Relaxed structures from a DFT study of O2 adsorbed on Rh(111)

They can include metastable forms and reference structures, such as a clean host or a free molecule. Learned potentials proposed many of the starting structures, and made any amorphous part.

A slab (O2Rh64), relaxed in rev-vdW-DF2 with the first 32 atoms held:
66
Lattice="10.7803 0 0 -5.3901 9.336 0 0 0 22.5" pbc="T T F"
Rh 0 1.556 6
Rh 2.695 1.556 6
Rh 5.39 1.556 6
Rh 8.085 1.556 6
Rh -1.347 3.89 6
Rh 1.347 3.89 6
Rh 4.043 3.89 6
Rh 6.738 3.89 6
Rh -2.695 6.224 6
Rh 0 6.224 6
Rh 2.695 6.224 6
Rh 5.39 6.224 6
Rh -4.043 8.558 6
Rh -1.348 8.558 6
Rh 1.348 8.558 6
Rh 4.043 8.558 6
Rh 1.347 0.778 8.2
Rh 4.043 0.778 8.2
Rh 6.738 0.778 8.2
Rh 9.433 0.778 8.2
Rh 0 3.112 8.2
Rh 2.695 3.112 8.2
Rh 5.39 3.112 8.2
Rh 8.085 3.112 8.2
Rh -1.347 5.446 8.2
Rh 1.347 5.446 8.2
Rh 4.043 5.446 8.2
Rh 6.738 5.446 8.2
Rh -2.695 7.78 8.2
Rh 0 7.78 8.2
Rh 2.695 7.78 8.2
Rh 5.39 7.78 8.2
Rh 6.732 6.995 10.344
Rh 1.342 2.332 10.365
Rh 4.032 2.334 10.362
Rh 6.731 2.338 10.356
Rh 9.43 2.332 10.366
Rh -0.007 4.669 10.363
Rh 2.69 4.669 10.364
Rh 5.387 4.673 10.371
Rh 8.078 4.674 10.367
Rh -1.368 6.994 10.386
Rh 1.342 7.002 10.37
Rh 4.055 6.996 10.386
Rh -5.377 9.323 10.389
Rh -2.717 9.323 10.391
Rh -0.015 9.333 10.359
Rh 2.701 9.331 10.358
Rh -0.022 1.589 12.531
Rh 2.699 1.583 12.532
Rh 5.385 1.559 12.525
Rh 8.068 1.56 12.525
Rh -1.353 3.89 12.533
Rh 1.34 3.9 12.531
Rh 4.029 3.891 12.532
Rh 6.732 3.855 12.515
Rh -0.012 6.224 12.531
Rh 2.692 6.222 12.531
Rh -1.323 8.573 12.527
Rh 1.34 8.563 12.527
Rh 4 8.577 12.53
Rh -2.708 6.23 12.603
Rh 5.389 6.231 12.604
Rh -4.054 8.619 12.606
O 6.722 6.486 14.193
O -4.051 7.898 14.429

A slab (O2Rh64), relaxed in rev-vdW-DF2 with the first 32 atoms held:
66
Lattice="10.7803 0 0 -5.3901 9.336 0 0 0 22.5" pbc="T T F"
Rh 0 1.556 6
Rh 2.695 1.556 6
Rh 5.39 1.556 6
Rh 8.085 1.556 6
Rh -1.347 3.89 6
Rh 1.347 3.89 6
Rh 4.043 3.89 6
Rh 6.738 3.89 6
Rh -2.695 6.224 6
Rh 0 6.224 6
Rh 2.695 6.224 6
Rh 5.39 6.224 6
Rh -4.043 8.558 6
Rh -1.348 8.558 6
Rh 1.348 8.558 6
Rh 4.043 8.558 6
Rh 1.347 0.778 8.2
Rh 4.043 0.778 8.2
Rh 6.738 0.778 8.2
Rh 9.433 0.778 8.2
Rh 0 3.112 8.2
Rh 2.695 3.112 8.2
Rh 5.39 3.112 8.2
Rh 8.085 3.112 8.2
Rh -1.347 5.446 8.2
Rh 1.347 5.446 8.2
Rh 4.043 5.446 8.2
Rh 6.738 5.446 8.2
Rh -2.695 7.78 8.2
Rh 0 7.78 8.2
Rh 2.695 7.78 8.2
Rh 5.39 7.78 8.2
Rh 0.004 0.006 10.359
Rh -1.345 2.343 10.36
Rh 1.345 2.339 10.369
Rh 4.038 2.334 10.367
Rh 6.729 2.331 10.361
Rh -2.695 4.671 10.36
Rh -0.008 4.696 10.399
Rh 2.688 4.672 10.366
Rh 5.383 4.67 10.362
Rh -1.359 7.004 10.359
Rh 1.319 6.991 10.388
Rh 4.03 7.006 10.363
Rh 6.734 7.006 10.356
Rh -2.684 9.324 10.397
Rh -0.027 9.325 10.392
Rh 2.681 9.334 10.356
Rh -0.005 1.562 12.529
Rh 2.686 1.57 12.534
Rh 5.39 1.577 12.532
Rh 8.087 1.567 12.524
Rh -1.36 3.886 12.528
Rh 1.35 3.887 12.535
Rh 4.038 3.896 12.532
Rh 6.731 3.886 12.528
Rh -2.755 6.203 12.508
Rh 2.712 6.227 12.534
Rh 5.377 6.228 12.525
Rh -4.065 8.563 12.529
Rh 1.402 8.593 12.514
Rh 4.047 8.568 12.524
Rh 0 6.245 12.646
Rh -1.335 8.556 12.646
O -0.325 6.807 14.489
O -1.046 7.981 14.491

A slab (O2Rh64), relaxed in rev-vdW-DF2 with the first 32 atoms held:
66
Lattice="10.7803 0 0 -5.3901 9.336 0 0 0 22.5" pbc="T T F"
Rh 0 1.556 6
Rh 2.695 1.556 6
Rh 5.39 1.556 6
Rh 8.085 1.556 6
Rh -1.347 3.89 6
Rh 1.347 3.89 6
Rh 4.043 3.89 6
Rh 6.738 3.89 6
Rh -2.695 6.224 6
Rh 0 6.224 6
Rh 2.695 6.224 6
Rh 5.39 6.224 6
Rh -4.043 8.558 6
Rh -1.348 8.558 6
Rh 1.348 8.558 6
Rh 4.043 8.558 6
Rh 1.347 0.778 8.2
Rh 4.043 0.778 8.2
Rh 6.738 0.778 8.2
Rh 9.433 0.778 8.2
Rh 0 3.112 8.2
Rh 2.695 3.112 8.2
Rh 5.39 3.112 8.2
Rh 8.085 3.112 8.2
Rh -1.347 5.446 8.2
Rh 1.347 5.446 8.2
Rh 4.043 5.446 8.2
Rh 6.738 5.446 8.2
Rh -2.695 7.78 8.2
Rh 0 7.78 8.2
Rh 2.695 7.78 8.2
Rh 5.39 7.78 8.2
Rh 2.692 0 10.352
Rh 8.084 0.001 10.365
Rh 1.344 2.335 10.358
Rh 4.04 2.336 10.363
Rh 6.737 2.345 10.375
Rh 9.426 2.336 10.364
Rh -2.703 4.681 10.382
Rh -0.01 4.674 10.36
Rh 2.693 4.671 10.358
Rh 5.389 4.671 10.352
Rh -1.362 7.002 10.383
Rh 1.343 7.007 10.364
Rh 4.052 6.997 10.378
Rh 6.735 7.004 10.357
Rh -5.381 9.33 10.378
Rh -0.009 9.331 10.375
Rh -0.007 1.549 12.53
Rh 2.689 1.605 12.521
Rh 5.388 1.558 12.521
Rh 8.077 1.563 12.528
Rh -1.304 3.876 12.531
Rh 1.339 3.895 12.526
Rh 3.997 3.871 12.521
Rh 0.034 6.194 12.531
Rh 2.698 6.234 12.53
Rh 1.337 8.561 12.528
Rh 4.051 8.553 12.528
Rh 6.738 3.853 12.599
Rh 5.33 6.22 12.616
Rh -4.07 8.613 12.616
Rh -1.315 8.577 12.599
Rh -2.673 6.211 12.713
O 6.626 5.38 13.839
O -2.693 7.91 13.839
